Relaxed structures from a DFT study of these cases:
- Mo(C6H6)2 adsorbed on a full inhibitor layer of bis(dimethylamino)dimethylsilane (bound by SiMe2(NMe2)2 → SiC4H12N* + C2H6N*; 1.1 per nm²) on bare TiN(100)
- the reaction Mo(C6H6)2 → C12H11Mo* + H* (by C-H scission, on the surface's metal atoms) at a full inhibitor layer of bis(dimethylamino)dimethylsilane (bound by SiMe2(NMe2)2 → SiC4H12N* + C2H6N*; 1.1 per nm²) on bare TiN(100)
- the reaction [C2H6N]* + Mo(C6H6)2 → [C2H6N]Mo(C6H6)* + C6H6 at a full inhibitor layer of bis(dimethylamino)dimethylsilane (bound by SiMe2(NMe2)2 → SiC4H12N* + C2H6N*; 1.1 per nm²) on bare TiN(100)
- Mo(C6H6)2 adsorbed on a full inhibitor layer of bis(dimethylamino)dimethylsilane (bound by SiMe2(NMe2)2 → SiC4H12N* + C2H6N*; 1.1 per nm²), less one molecule per cell, on bare TiN(100)
- the reaction Mo(C6H6)2 → C12H11Mo* + H* (by C-H scission, on the surface's metal atoms) at a full inhibitor layer of bis(dimethylamino)dimethylsilane (bound by SiMe2(NMe2)2 → SiC4H12N* + C2H6N*; 1.1 per nm²), less one molecule per cell, on bare TiN(100)
- the reaction [C2H6N]* + Mo(C6H6)2 → [C2H6N]Mo(C6H6)* + C6H6 at a full inhibitor layer of bis(dimethylamino)dimethylsilane (bound by SiMe2(NMe2)2 → SiC4H12N* + C2H6N*; 1.1 per nm²), less one molecule per cell, on bare TiN(100)

They can include metastable forms and reference structures, such as a clean host or a free molecule. Learned potentials proposed many of the starting structures, and made any amorphous part.

A slab (C18H30MoN82SiTi80), relaxed in r2SCAN+rVV10 with the first 80 atoms held:
212
Lattice="13.3585 0 0 0 13.3585 0 0 0 25" pbc="T T F"
N 0 0 6
N 6.679 0 6
Ti 4.676 0.668 6
Ti 11.355 0.668 6
N 2.672 1.336 6
N 9.351 1.336 6
Ti 0.668 2.004 6
Ti 7.347 2.004 6
N 5.343 2.672 6
N 12.023 2.672 6
Ti 3.34 3.34 6
Ti 10.019 3.34 6
N 1.336 4.008 6
N 8.015 4.008 6
Ti 6.011 4.676 6
Ti 12.691 4.676 6
N 4.008 5.343 6
N 10.687 5.343 6
Ti 2.004 6.011 6
Ti 8.683 6.011 6
N 0 6.679 6
N 6.679 6.679 6
Ti 4.676 7.347 6
Ti 11.355 7.347 6
N 2.672 8.015 6
N 9.351 8.015 6
Ti 0.668 8.683 6
Ti 7.347 8.683 6
N 5.343 9.351 6
N 12.023 9.351 6
Ti 3.34 10.019 6
Ti 10.019 10.019 6
N 1.336 10.687 6
N 8.015 10.687 6
Ti 6.011 11.355 6
Ti 12.691 11.355 6
N 4.008 12.023 6
N 10.687 12.023 6
Ti 2.004 12.691 6
Ti 8.683 12.691 6
Ti 0 0 8.112
Ti 6.679 0 8.112
N 4.676 0.668 8.112
N 11.355 0.668 8.112
Ti 2.672 1.336 8.112
Ti 9.351 1.336 8.112
N 0.668 2.004 8.112
N 7.347 2.004 8.112
Ti 5.343 2.672 8.112
Ti 12.023 2.672 8.112
N 3.34 3.34 8.112
N 10.019 3.34 8.112
Ti 1.336 4.008 8.112
Ti 8.015 4.008 8.112
N 6.011 4.676 8.112
N 12.691 4.676 8.112
Ti 4.008 5.343 8.112
Ti 10.687 5.343 8.112
N 2.004 6.011 8.112
N 8.683 6.011 8.112
Ti 0 6.679 8.112
Ti 6.679 6.679 8.112
N 4.676 7.347 8.112
N 11.355 7.347 8.112
Ti 2.672 8.015 8.112
Ti 9.351 8.015 8.112
N 0.668 8.683 8.112
N 7.347 8.683 8.112
Ti 5.343 9.351 8.112
Ti 12.023 9.351 8.112
N 3.34 10.019 8.112
N 10.019 10.019 8.112
Ti 1.336 10.687 8.112
Ti 8.015 10.687 8.112
N 6.011 11.355 8.112
N 12.691 11.355 8.112
Ti 4.008 12.023 8.112
Ti 10.687 12.023 8.112
N 2.004 12.691 8.112
N 8.683 12.691 8.112
Ti 4.691 0.664 10.243
Ti 11.36 0.663 10.212
N 2.675 1.326 10.242
N 9.356 1.335 10.233
Ti 0.674 2.007 10.224
Ti 7.34 1.991 10.231
N 5.343 2.67 10.236
N 12.023 2.671 10.238
Ti 3.342 3.335 10.221
Ti 10.019 3.338 10.213
N 1.334 4.012 10.236
N 8.017 4.011 10.236
Ti 6.006 4.67 10.226
Ti 12.686 4.678 10.221
N 4.007 5.356 10.238
N 10.688 5.35 10.237
Ti 2 6.016 10.221
Ti 8.691 6.023 10.221
N 0.003 6.689 10.246
N 6.681 6.681 10.238
Ti 4.687 7.378 10.208
Ti 11.37 7.37 10.219
N 2.664 8.018 10.242
N 9.346 8.02 10.232
Ti 0.649 8.722 10.234
Ti 7.318 8.698 10.218
Ti 3.346 10.019 10.24
Ti 10.05 10.004 10.22
N 1.342 10.683 10.239
N 8.02 10.685 10.237
Ti 5.994 11.348 10.236
Ti 12.705 11.32 10.224
N 4.004 12.024 10.242
N 10.689 12.02 10.243
Ti 1.997 12.658 10.234
Ti 8.659 12.698 10.235
N 13.356 13.349 10.245
N 6.675 13.352 10.242
N 5.34 9.354 10.256
N 12.023 9.35 10.251
Ti 2.583 1.371 12.226
Ti 9.377 1.353 12.224
Ti 12.033 2.671 12.231
Ti 5.36 2.768 12.234
Ti 1.334 4.025 12.228
Ti 8.034 4.015 12.223
Ti 10.684 5.338 12.226
Ti 3.99 5.351 12.223
Ti 6.68 6.665 12.227
Ti 13.355 6.684 12.248
Ti 2.677 8.023 12.234
Ti 9.352 8.015 12.23
Ti 8.014 10.674 12.219
Ti 3.971 11.932 12.244
Ti 10.678 12.02 12.232
Ti 13.346 13.348 12.235
N 4.668 7.326 12.329
N 11.348 7.328 12.312
N 3.348 10.01 12.346
N 9.998 10.024 12.321
N 6.014 11.358 12.345
Ti 6.807 13.344 12.314
N 11.36 0.669 12.383
N 0.664 2.005 12.398
N 7.354 2.017 12.366
N 3.334 3.345 12.383
N 10.025 3.342 12.388
N 6.012 4.685 12.4
N 12.689 4.682 12.387
N 2.004 6.018 12.38
N 8.689 6.012 12.387
N 0.663 8.674 12.37
N 7.352 8.68 12.355
Ti 1.299 10.687 12.44
N 12.68 11.356 12.376
N 2.002 12.706 12.358
N 8.71 12.685 12.398
Ti 5.368 9.324 12.55
Ti 12.011 9.334 12.46
N 4.663 0.679 12.667
H 1.434 10.716 14.198
Si 4.917 0.553 14.384
H 9.938 7.665 14.405
N 5.309 9.147 14.522
N 6.624 0.056 14.635
H 0.906 6.341 14.606
C 11.541 9.167 14.601
H 3.21 9.169 14.7
H 5.226 3.042 14.831
H 6.191 11.343 14.849
H 3.899 11.606 14.755
H 7.395 2.02 14.853
H 7.382 9.13 14.901
H 7.901 11.793 15.044
H 8.575 0.715 15.061
H 12.243 4.962 15.149
H 3.983 7.609 15.136
C 10.437 8.385 15.065
H 2.772 12.894 15.132
C 4.661 2.198 15.248
H 3.607 2.485 15.218
C 4.091 8.713 15.165
C 6.866 12.097 15.248
C 3.828 12.619 15.175
C 7.539 1.022 15.258
H 6.552 7.633 15.348
C 6.449 8.738 15.308
H 13.073 10.52 15.322
C 0.439 6.409 15.588
C 12.191 9.95 15.599
C 12.67 5.612 15.906
H 4.072 9 16.229
H 4.112 12.51 16.228
H 7.404 1.048 16.347
H 4.961 2.115 16.297
H 1.846 7.909 16.298
H 6.747 12.145 16.339
Mo 12.166 7.796 16.396
C 9.97 8.405 16.406
H 6.361 9.077 16.352
C 1.006 7.278 16.557
H 9.124 7.793 16.7
C 11.764 9.965 16.954
C 12.102 5.679 17.202
H 11.226 5.088 17.444
C 10.644 9.199 17.362
H 12.303 10.558 17.685
C 0.461 7.317 17.864
C 12.687 6.525 18.184
H 10.318 9.208 18.395
H 0.886 7.98 18.608
H 12.247 6.589 19.173

A slab (C18H30MoN82SiTi80), relaxed in r2SCAN+rVV10 with the first 80 atoms held:
212
Lattice="13.3585 0 0 0 13.3585 0 0 0 25" pbc="T T F"
N 0 0 6
N 6.679 0 6
Ti 4.676 0.668 6
Ti 11.355 0.668 6
N 2.672 1.336 6
N 9.351 1.336 6
Ti 0.668 2.004 6
Ti 7.347 2.004 6
N 5.343 2.672 6
N 12.023 2.672 6
Ti 3.34 3.34 6
Ti 10.019 3.34 6
N 1.336 4.008 6
N 8.015 4.008 6
Ti 6.011 4.676 6
Ti 12.691 4.676 6
N 4.008 5.343 6
N 10.687 5.343 6
Ti 2.004 6.011 6
Ti 8.683 6.011 6
N 0 6.679 6
N 6.679 6.679 6
Ti 4.676 7.347 6
Ti 11.355 7.347 6
N 2.672 8.015 6
N 9.351 8.015 6
Ti 0.668 8.683 6
Ti 7.347 8.683 6
N 5.343 9.351 6
N 12.023 9.351 6
Ti 3.34 10.019 6
Ti 10.019 10.019 6
N 1.336 10.687 6
N 8.015 10.687 6
Ti 6.011 11.355 6
Ti 12.691 11.355 6
N 4.008 12.023 6
N 10.687 12.023 6
Ti 2.004 12.691 6
Ti 8.683 12.691 6
Ti 0 0 8.112
Ti 6.679 0 8.112
N 4.676 0.668 8.112
N 11.355 0.668 8.112
Ti 2.672 1.336 8.112
Ti 9.351 1.336 8.112
N 0.668 2.004 8.112
N 7.347 2.004 8.112
Ti 5.343 2.672 8.112
Ti 12.023 2.672 8.112
N 3.34 3.34 8.112
N 10.019 3.34 8.112
Ti 1.336 4.008 8.112
Ti 8.015 4.008 8.112
N 6.011 4.676 8.112
N 12.691 4.676 8.112
Ti 4.008 5.343 8.112
Ti 10.687 5.343 8.112
N 2.004 6.011 8.112
N 8.683 6.011 8.112
Ti 0 6.679 8.112
Ti 6.679 6.679 8.112
N 4.676 7.347 8.112
N 11.355 7.347 8.112
Ti 2.672 8.015 8.112
Ti 9.351 8.015 8.112
N 0.668 8.683 8.112
N 7.347 8.683 8.112
Ti 5.343 9.351 8.112
Ti 12.023 9.351 8.112
N 3.34 10.019 8.112
N 10.019 10.019 8.112
Ti 1.336 10.687 8.112
Ti 8.015 10.687 8.112
N 6.011 11.355 8.112
N 12.691 11.355 8.112
Ti 4.008 12.023 8.112
Ti 10.687 12.023 8.112
N 2.004 12.691 8.112
N 8.683 12.691 8.112
Ti 4.692 0.671 10.194
Ti 11.356 0.666 10.214
N 9.352 1.337 10.235
Ti 0.671 1.999 10.226
Ti 7.334 1.993 10.237
N 5.343 2.671 10.215
N 12.023 2.669 10.237
Ti 3.346 3.324 10.222
Ti 10.022 3.337 10.211
N 1.334 4.004 10.235
N 8.02 4.01 10.226
Ti 6.01 4.671 10.214
Ti 12.682 4.671 10.21
N 4.004 5.348 10.22
N 10.687 5.343 10.234
Ti 1.997 6.01 10.204
Ti 8.693 6.018 10.213
N 6.68 6.683 10.222
N 13.355 6.678 10.23
Ti 11.358 7.348 10.216
Ti 4.668 7.374 10.199
N 9.343 8.02 10.238
Ti 0.668 8.692 10.213
Ti 7.321 8.699 10.208
N 12.02 9.353 10.228
Ti 10.018 10.018 10.217
N 8.011 10.691 10.241
Ti 12.692 11.354 10.218
N 10.681 12.024 10.24
Ti 2.017 12.682 10.242
Ti 8.659 12.701 10.247
N 0.002 13.354 10.243
N 6.673 0 10.269
N 2.679 1.329 10.251
N 2.666 8.02 10.252
N 5.344 9.358 10.264
Ti 3.368 10.016 10.304
N 1.347 10.684 10.273
Ti 6 11.359 10.258
N 4.012 12.026 10.302
Ti 2.582 1.363 12.246
Ti 9.374 1.357 12.227
Ti 12.033 2.672 12.232
Ti 5.37 2.802 12.228
Ti 1.334 4.022 12.224
Ti 8.044 4.022 12.205
Ti 3.986 5.347 12.195
Ti 10.682 5.343 12.226
Ti 6.689 6.661 12.206
Ti 13.339 6.665 12.216
Ti 9.357 8.009 12.226
Ti 11.998 9.349 12.22
Ti 8.019 10.67 12.233
Ti 10.672 12.026 12.235
Ti 13.347 13.347 12.234
N 4.67 7.306 12.267
Ti 2.635 7.956 12.294
N 0.633 8.666 12.32
N 7.373 8.669 12.319
Ti 1.307 10.686 12.307
Ti 4.007 11.995 12.337
N 11.359 0.669 12.392
N 0.662 2.005 12.403
N 7.357 2.03 12.352
N 10.026 3.344 12.388
N 3.328 3.351 12.373
N 6.017 4.706 12.353
N 12.685 4.675 12.385
N 1.99 6.008 12.397
N 8.691 6.016 12.389
N 11.351 7.342 12.383
N 3.339 10.004 12.366
N 10.011 10.011 12.362
N 12.68 11.348 12.386
N 6.032 11.367 12.395
N 1.998 12.703 12.406
N 8.703 12.693 12.421
Ti 6.801 13.345 12.357
Ti 5.321 9.292 12.49
N 4.655 0.724 12.784
Si 5.026 1.132 14.428
H 5.788 3.687 14.362
N 5.448 8.804 14.526
Mo 3.409 9.69 14.458
H 0.359 10.368 14.539
H 6.779 10.417 14.644
H 7.775 2.165 14.709
H 4.651 6.85 14.657
H 6.44 6.934 14.701
N 6.618 0.394 14.763
H 0.956 7.92 14.754
H 12.067 8.983 14.768
C 5.184 2.959 14.911
H 4.183 3.38 15.03
C 5.495 7.433 15.013
H 8.666 0.687 15.118
H 7.477 8.856 15.074
C 6.576 9.479 15.149
C 1.236 10.055 15.096
H 11.835 11.443 15.106
C 1.577 8.679 15.213
C 7.72 1.227 15.255
H 5.717 11.925 15.309
H 2.783 1.046 15.406
C 11.277 9.386 15.399
H 1.833 12.08 15.528
H 3.599 12.845 15.532
C 3.739 0.558 15.629
C 11.158 10.757 15.604
H 7.467 12.031 15.614
C 6.524 12.582 15.637
C 2.082 11.038 15.666
H 5.641 2.894 15.905
H 10.519 7.434 15.87
C 10.42 8.501 16.04
H 5.505 7.404 16.113
C 2.655 8.29 16.067
H 2.878 7.241 16.202
H 6.401 9.69 16.216
H 7.612 1.441 16.328
C 3.163 10.645 16.523
C 10.177 11.242 16.461
H 10.083 12.309 16.626
H 4.004 0.8 16.662
H 6.332 12.876 16.68
C 3.397 9.278 16.752
C 9.45 8.989 16.911
H 3.778 11.389 17.012
C 9.328 10.357 17.12
H 8.785 8.301 17.421
H 4.249 8.982 17.352
H 8.573 10.737 17.798

A slab (C12H24MoN82SiTi80), relaxed in r2SCAN+rVV10 with the first 80 atoms held:
200
Lattice="13.3585 0 0 0 13.3585 0 0 0 25" pbc="T T F"
N 0 0 6
N 6.679 0 6
Ti 4.676 0.668 6
Ti 11.355 0.668 6
N 2.672 1.336 6
N 9.351 1.336 6
Ti 0.668 2.004 6
Ti 7.347 2.004 6
N 5.343 2.672 6
N 12.023 2.672 6
Ti 3.34 3.34 6
Ti 10.019 3.34 6
N 1.336 4.008 6
N 8.015 4.008 6
Ti 6.011 4.676 6
Ti 12.691 4.676 6
N 4.008 5.343 6
N 10.687 5.343 6
Ti 2.004 6.011 6
Ti 8.683 6.011 6
N 0 6.679 6
N 6.679 6.679 6
Ti 4.676 7.347 6
Ti 11.355 7.347 6
N 2.672 8.015 6
N 9.351 8.015 6
Ti 0.668 8.683 6
Ti 7.347 8.683 6
N 5.343 9.351 6
N 12.023 9.351 6
Ti 3.34 10.019 6
Ti 10.019 10.019 6
N 1.336 10.687 6
N 8.015 10.687 6
Ti 6.011 11.355 6
Ti 12.691 11.355 6
N 4.008 12.023 6
N 10.687 12.023 6
Ti 2.004 12.691 6
Ti 8.683 12.691 6
Ti 0 0 8.112
Ti 6.679 0 8.112
N 4.676 0.668 8.112
N 11.355 0.668 8.112
Ti 2.672 1.336 8.112
Ti 9.351 1.336 8.112
N 0.668 2.004 8.112
N 7.347 2.004 8.112
Ti 5.343 2.672 8.112
Ti 12.023 2.672 8.112
N 3.34 3.34 8.112
N 10.019 3.34 8.112
Ti 1.336 4.008 8.112
Ti 8.015 4.008 8.112
N 6.011 4.676 8.112
N 12.691 4.676 8.112
Ti 4.008 5.343 8.112
Ti 10.687 5.343 8.112
N 2.004 6.011 8.112
N 8.683 6.011 8.112
Ti 0 6.679 8.112
Ti 6.679 6.679 8.112
N 4.676 7.347 8.112
N 11.355 7.347 8.112
Ti 2.672 8.015 8.112
Ti 9.351 8.015 8.112
N 0.668 8.683 8.112
N 7.347 8.683 8.112
Ti 5.343 9.351 8.112
Ti 12.023 9.351 8.112
N 3.34 10.019 8.112
N 10.019 10.019 8.112
Ti 1.336 10.687 8.112
Ti 8.015 10.687 8.112
N 6.011 11.355 8.112
N 12.691 11.355 8.112
Ti 4.008 12.023 8.112
Ti 10.687 12.023 8.112
N 2.004 12.691 8.112
N 8.683 12.691 8.112
Ti 4.692 0.671 10.2
Ti 11.355 0.667 10.212
N 2.678 1.329 10.25
N 9.352 1.337 10.234
Ti 0.671 1.999 10.226
Ti 7.334 1.993 10.237
N 5.344 2.671 10.215
N 12.023 2.668 10.236
Ti 3.346 3.325 10.221
Ti 10.022 3.338 10.212
N 1.334 4.004 10.235
N 8.019 4.011 10.226
Ti 6.01 4.672 10.214
Ti 12.682 4.67 10.21
N 4.004 5.348 10.22
N 10.687 5.343 10.233
Ti 1.996 6.009 10.203
Ti 8.693 6.019 10.212
N 6.679 6.683 10.222
N 13.355 6.678 10.229
Ti 11.358 7.345 10.213
Ti 4.668 7.375 10.199
N 9.344 8.021 10.237
Ti 0.671 8.691 10.208
Ti 7.322 8.699 10.208
N 12.02 9.353 10.231
Ti 10.016 10.019 10.219
N 8.012 10.691 10.241
Ti 12.694 11.355 10.214
N 10.682 12.023 10.24
Ti 2.017 12.681 10.24
Ti 8.659 12.7 10.246
N 0.002 13.355 10.242
N 6.673 -0.001 10.269
N 2.666 8.02 10.251
N 5.344 9.358 10.266
Ti 3.367 10.016 10.307
N 1.348 10.684 10.274
Ti 6.001 11.358 10.26
N 4.013 12.025 10.301
Ti 2.58 1.364 12.244
Ti 9.373 1.358 12.226
Ti 12.033 2.671 12.231
Ti 5.369 2.802 12.227
Ti 1.333 4.023 12.223
Ti 8.043 4.023 12.206
Ti 3.986 5.347 12.195
Ti 10.683 5.343 12.226
Ti 6.689 6.66 12.206
Ti 13.337 6.665 12.215
Ti 9.357 8.009 12.222
Ti 12.008 9.348 12.215
Ti 8.018 10.67 12.232
Ti 10.675 12.028 12.232
Ti 13.347 13.345 12.233
N 4.67 7.307 12.269
Ti 2.631 7.954 12.294
N 0.632 8.665 12.313
N 7.371 8.669 12.325
Ti 1.309 10.686 12.312
Ti 4.006 11.995 12.334
N 11.358 0.669 12.387
N 0.661 2.005 12.402
N 7.356 2.03 12.352
N 10.026 3.344 12.388
N 3.328 3.35 12.371
N 6.016 4.706 12.355
N 12.684 4.675 12.384
N 1.989 6.006 12.397
N 8.691 6.017 12.387
N 11.352 7.344 12.382
N 3.338 10.003 12.37
N 10.016 10.01 12.388
N 12.681 11.349 12.385
N 6.03 11.365 12.398
N 1.997 12.704 12.403
N 8.705 12.693 12.421
Ti 6.8 13.345 12.357
Ti 5.322 9.291 12.49
N 4.656 0.723 12.769
Si 5.01 1.122 14.42
H 5.763 3.677 14.374
N 5.425 8.819 14.53
Mo 3.358 9.684 14.461
H 0.273 10.309 14.576
H 6.751 10.433 14.648
H 7.752 2.176 14.701
H 4.639 6.86 14.656
H 6.426 6.954 14.708
N 6.606 0.398 14.77
H 0.923 7.88 14.766
C 5.151 2.947 14.914
H 4.148 3.366 15.018
C 5.478 7.447 15.018
H 8.647 0.711 15.147
H 7.443 8.882 15.125
C 1.171 10.013 15.114
C 1.536 8.644 15.226
C 6.539 9.506 15.169
C 7.697 1.247 15.262
H 5.708 11.936 15.34
H 2.757 1.023 15.372
H 1.751 12.047 15.546
H 3.557 12.812 15.457
C 3.706 0.521 15.59
H 7.456 12.05 15.649
C 2.011 11.007 15.679
C 6.512 12.599 15.66
H 5.595 2.883 15.914
H 5.484 7.416 16.117
C 2.628 8.267 16.066
H 2.865 7.221 16.196
H 6.337 9.737 16.227
H 7.574 1.477 16.329
C 3.102 10.629 16.529
H 3.96 0.728 16.633
H 6.317 12.908 16.698
C 3.36 9.264 16.75
H 3.706 11.383 17.016
H 4.22 8.98 17.345
